Relaxed structures from a DFT study of Sn on Rh's site at the 1/2⟨110⟩ edge dislocation in Rh (Fm-3m)

They can include metastable forms and reference structures, such as a clean host or a free molecule. Learned potentials proposed many of the starting structures, and made any amorphous part.

The defect in the perfect supercell (Rh287Sn), relaxed in PBEsol with the first 48 atoms held:
288
Lattice="21.3903 0 0 10.6951 19.6482 0 0 0 9.2623" pbc="T T T"
Rh 5.348 6.549 0
Rh 8.021 6.549 0
Rh 10.695 6.549 0
Rh 13.369 6.549 0
Rh 9.358 2.183 0.772
Rh 17.38 8.733 0.772
Rh 20.053 8.733 0.772
Rh 22.727 8.733 0.772
Rh 20.053 15.282 0.772
Rh 8.021 4.366 1.544
Rh 10.695 4.366 1.544
Rh 18.717 10.916 1.544
Rh 21.39 10.916 1.544
Rh 9.358 0 2.316
Rh 6.685 6.549 2.316
Rh 9.358 6.549 2.316
Rh 12.032 6.549 2.316
Rh 20.053 13.099 2.316
Rh 16.043 8.733 3.087
Rh 18.717 8.733 3.087
Rh 21.39 8.733 3.087
Rh 24.064 8.733 3.087
Rh 9.358 4.366 3.859
Rh 20.053 10.916 3.859
Rh 5.348 6.549 4.631
Rh 8.021 6.549 4.631
Rh 10.695 6.549 4.631
Rh 13.369 6.549 4.631
Rh 9.358 2.183 5.403
Rh 17.38 8.733 5.403
Rh 20.053 8.733 5.403
Rh 22.727 8.733 5.403
Rh 20.053 15.282 5.403
Rh 8.021 4.366 6.175
Rh 10.695 4.366 6.175
Rh 18.717 10.916 6.175
Rh 21.39 10.916 6.175
Rh 9.358 0 6.947
Rh 6.685 6.549 6.947
Rh 9.358 6.549 6.947
Rh 12.032 6.549 6.947
Rh 20.053 13.099 6.947
Rh 16.043 8.733 7.719
Rh 18.717 8.733 7.719
Rh 21.39 8.733 7.719
Rh 24.064 8.733 7.719
Rh 9.358 4.366 8.49
Rh 20.053 10.916 8.49
Rh 0.025 0.042 0.012
Rh 2.683 0.004 0.002
Rh 5.353 0.003 0.001
Rh 8.023 0 0
Rh 10.693 0 0
Rh 13.362 0.004 0.002
Rh 16.032 0.005 0.002
Rh 18.691 0.04 0.011
Rh 16.042 6.551 0
Rh 18.716 6.552 -0.001
Rh 21.391 6.552 0
Rh 24.065 6.552 0
Rh 8.019 13.088 0.002
Rh 10.696 13.089 0.002
Rh 13.371 13.097 0
Rh 16.044 13.098 0
Rh 18.717 13.098 0
Rh 21.389 13.098 0
Rh 24.062 13.098 0
Rh 26.736 13.097 0
Rh 1.349 2.203 0.776
Rh 4.017 2.186 0.773
Rh 6.686 2.184 0.773
Rh 12.03 2.184 0.773
Rh 14.7 2.187 0.773
Rh 17.368 2.202 0.776
Rh 20.053 2.195 0.771
Rh 6.684 8.731 0.773
Rh 9.358 8.73 0.772
Rh 12.033 8.73 0.773
Rh 14.706 8.731 0.772
Rh 25.401 8.732 0.772
Rh 9.357 15.242 0.8
Rh 12.033 15.28 0.771
Rh 14.709 15.282 0.77
Rh 17.382 15.281 0.771
Rh 22.724 15.281 0.772
Rh 25.397 15.282 0.77
Rh 28.074 15.281 0.77
Rh 2.675 4.367 1.543
Rh 5.349 4.368 1.544
Rh 13.367 4.368 1.544
Rh 16.042 4.367 1.543
Rh 18.716 4.374 1.543
Rh 21.391 4.375 1.543
Rh 8.02 10.909 1.545
Rh 10.697 10.909 1.545
Rh 13.37 10.914 1.544
Rh 16.044 10.915 1.544
Rh 24.063 10.914 1.544
Rh 26.737 10.915 1.544
Rh 13.377 17.466 1.549
Rh 16.05 17.465 1.547
Rh 18.719 17.465 1.544
Rh 21.387 17.465 1.544
Rh 24.056 17.465 1.547
Rh 26.728 17.468 1.549
Rh 10.719 17.465 1.58
Rh 29.385 17.465 1.581
Rh 1.345 0.006 2.316
Rh 4.016 0.002 2.316
Rh 6.687 0.001 2.316
Rh 12.028 0.001 2.316
Rh 14.7 0.003 2.315
Rh 17.37 0.008 2.316
Rh 20.053 0.002 2.312
Rh 4.011 6.55 2.316
Rh 14.706 6.549 2.316
Rh 17.379 6.552 2.315
Rh 20.054 6.551 2.316
Rh 22.729 6.552 2.316
Rh 9.358 13.08 2.328
Rh 12.033 13.096 2.317
Rh 14.708 13.097 2.315
Rh 17.381 13.098 2.315
Rh 22.726 13.098 2.315
Rh 25.399 13.097 2.315
Rh 28.074 13.097 2.317
Rh 2.679 2.186 3.091
Rh 5.35 2.184 3.088
Rh 8.022 2.183 3.088
Rh 10.694 2.183 3.088
Rh 13.366 2.184 3.088
Rh 16.038 2.187 3.09
Rh 18.714 2.188 3.082
Rh 21.393 2.188 3.082
Rh 5.348 8.733 3.088
Rh 8.021 8.73 3.088
Rh 10.695 8.73 3.089
Rh 13.369 8.733 3.088
Rh 10.698 15.278 3.096
Rh 13.374 15.279 3.086
Rh 16.046 15.28 3.087
Rh 18.717 15.281 3.087
Rh 21.389 15.281 3.087
Rh 24.061 15.28 3.086
Rh 26.733 15.28 3.085
Rh 29.409 15.278 3.095
Rh 4.012 4.368 3.86
Rh 6.685 4.366 3.86
Rh 12.031 4.366 3.86
Rh 14.704 4.368 3.86
Rh 17.378 4.37 3.859
Rh 20.053 4.367 3.859
Rh 22.729 4.37 3.859
Rh 6.682 10.912 3.859
Rh 9.358 10.915 3.859
Rh 12.033 10.912 3.86
Rh 14.708 10.914 3.859
Rh 17.381 10.915 3.859
Rh 22.726 10.915 3.859
Rh 25.399 10.914 3.859
Rh 12.056 17.465 3.86
Rh 14.718 17.465 3.86
Rh 17.383 17.465 3.859
Rh 20.053 17.465 3.859
Rh 22.723 17.465 3.86
Rh 25.389 17.465 3.859
Rh 28.05 17.465 3.858
Rh 30.748 17.465 3.859
Rh 0.002 0.004 4.623
Rh 2.679 0.002 4.633
Rh 5.351 0.002 4.633
Rh 8.022 0.001 4.632
Rh 10.694 0.001 4.632
Rh 13.365 0.002 4.632
Rh 16.037 0.003 4.633
Rh 18.713 0.004 4.623
Rh 16.043 6.55 4.63
Rh 24.064 6.549 4.63
Rh 18.716 6.552 4.63
Rh 21.39 6.552 4.63
Rh 8.018 13.094 4.636
Rh 10.698 13.094 4.637
Rh 13.374 13.095 4.628
Rh 16.045 13.098 4.63
Rh 18.717 13.098 4.631
Rh 21.389 13.098 4.631
Rh 24.061 13.098 4.63
Rh 26.733 13.096 4.628
Rh 1.337 2.185 5.402
Rh 4.012 2.185 5.404
Rh 6.685 2.184 5.404
Rh 12.03 2.184 5.404
Rh 14.703 2.185 5.404
Rh 17.378 2.186 5.402
Rh 20.053 2.202 5.391
Rh 6.683 8.73 5.403
Rh 9.358 8.731 5.403
Rh 12.033 8.73 5.404
Rh 14.705 8.733 5.403
Rh 25.401 8.732 5.403
Rh 9.358 15.28 5.407
Rh 12.041 15.274 5.403
Rh 14.711 15.279 5.403
Rh 17.383 15.281 5.403
Rh 22.724 15.281 5.402
Rh 25.395 15.28 5.402
Rh 28.066 15.276 5.403
Rh 10.721 17.465 6.138
Rh 29.388 17.465 6.139
Rh 2.675 4.367 6.175
Rh 5.348 4.367 6.175
Rh 13.368 4.367 6.175
Rh 16.041 4.368 6.175
Rh 18.715 4.373 6.173
Rh 21.392 4.373 6.173
Rh 8.021 10.908 6.175
Rh 10.695 10.908 6.175
Rh 13.37 10.915 6.176
Rh 16.044 10.914 6.175
Rh 24.062 10.914 6.174
Rh 26.737 10.915 6.176
Rh 13.379 17.462 6.17
Rh 16.05 17.465 6.172
Rh 18.72 17.465 6.175
Rh 21.388 17.465 6.175
Rh 24.056 17.465 6.172
Rh 26.729 17.464 6.17
Rh 1.337 0.001 6.948
Rh 4.014 0 6.949
Rh 6.687 0.001 6.947
Rh 12.029 0.001 6.947
Rh 14.702 0 6.948
Rh 17.378 0.002 6.947
Rh 20.054 0.04 6.919
Rh 4.011 6.55 6.946
Rh 14.705 6.551 6.946
Rh 17.379 6.551 6.946
Rh 20.053 6.552 6.946
Rh 22.728 6.552 6.946
Rh 9.358 13.087 6.948
Rh 12.043 13.08 6.943
Rh 14.712 13.095 6.946
Rh 17.381 13.098 6.946
Rh 22.725 13.098 6.946
Rh 25.395 13.096 6.946
Rh 28.063 13.079 6.942
Rh 2.675 2.186 7.719
Rh 5.349 2.184 7.719
Rh 8.022 2.184 7.719
Rh 10.694 2.184 7.719
Rh 13.367 2.184 7.718
Rh 16.041 2.186 7.719
Rh 18.715 2.193 7.716
Rh 21.392 2.194 7.717
Rh 5.346 8.73 7.718
Rh 8.021 8.73 7.719
Rh 10.695 8.73 7.719
Rh 13.37 8.731 7.719
Rh 10.72 15.242 7.707
Rh 29.386 15.24 7.707
Rh 13.38 15.277 7.717
Rh 16.049 15.278 7.717
Rh 18.718 15.282 7.719
Rh 21.388 15.282 7.718
Rh 24.058 15.279 7.717
Rh 26.729 15.278 7.716
Rh 4.013 4.368 8.49
Rh 6.685 4.366 8.49
Rh 12.031 4.367 8.491
Rh 14.704 4.368 8.489
Rh 17.378 4.373 8.488
Rh 20.053 4.371 8.489
Rh 22.729 4.373 8.489
Rh 6.682 10.909 8.492
Rh 9.358 10.911 8.492
Rh 12.034 10.909 8.493
Rh 14.708 10.914 8.491
Rh 17.38 10.915 8.49
Rh 22.726 10.916 8.491
Rh 25.399 10.914 8.491
Rh 12.084 17.464 8.489
Rh 14.729 17.465 8.49
Rh 17.378 17.465 8.491
Rh 20.053 17.465 8.491
Rh 22.728 17.465 8.49
Rh 25.378 17.465 8.491
Rh 28.023 17.466 8.492
Sn 30.748 17.465 8.491
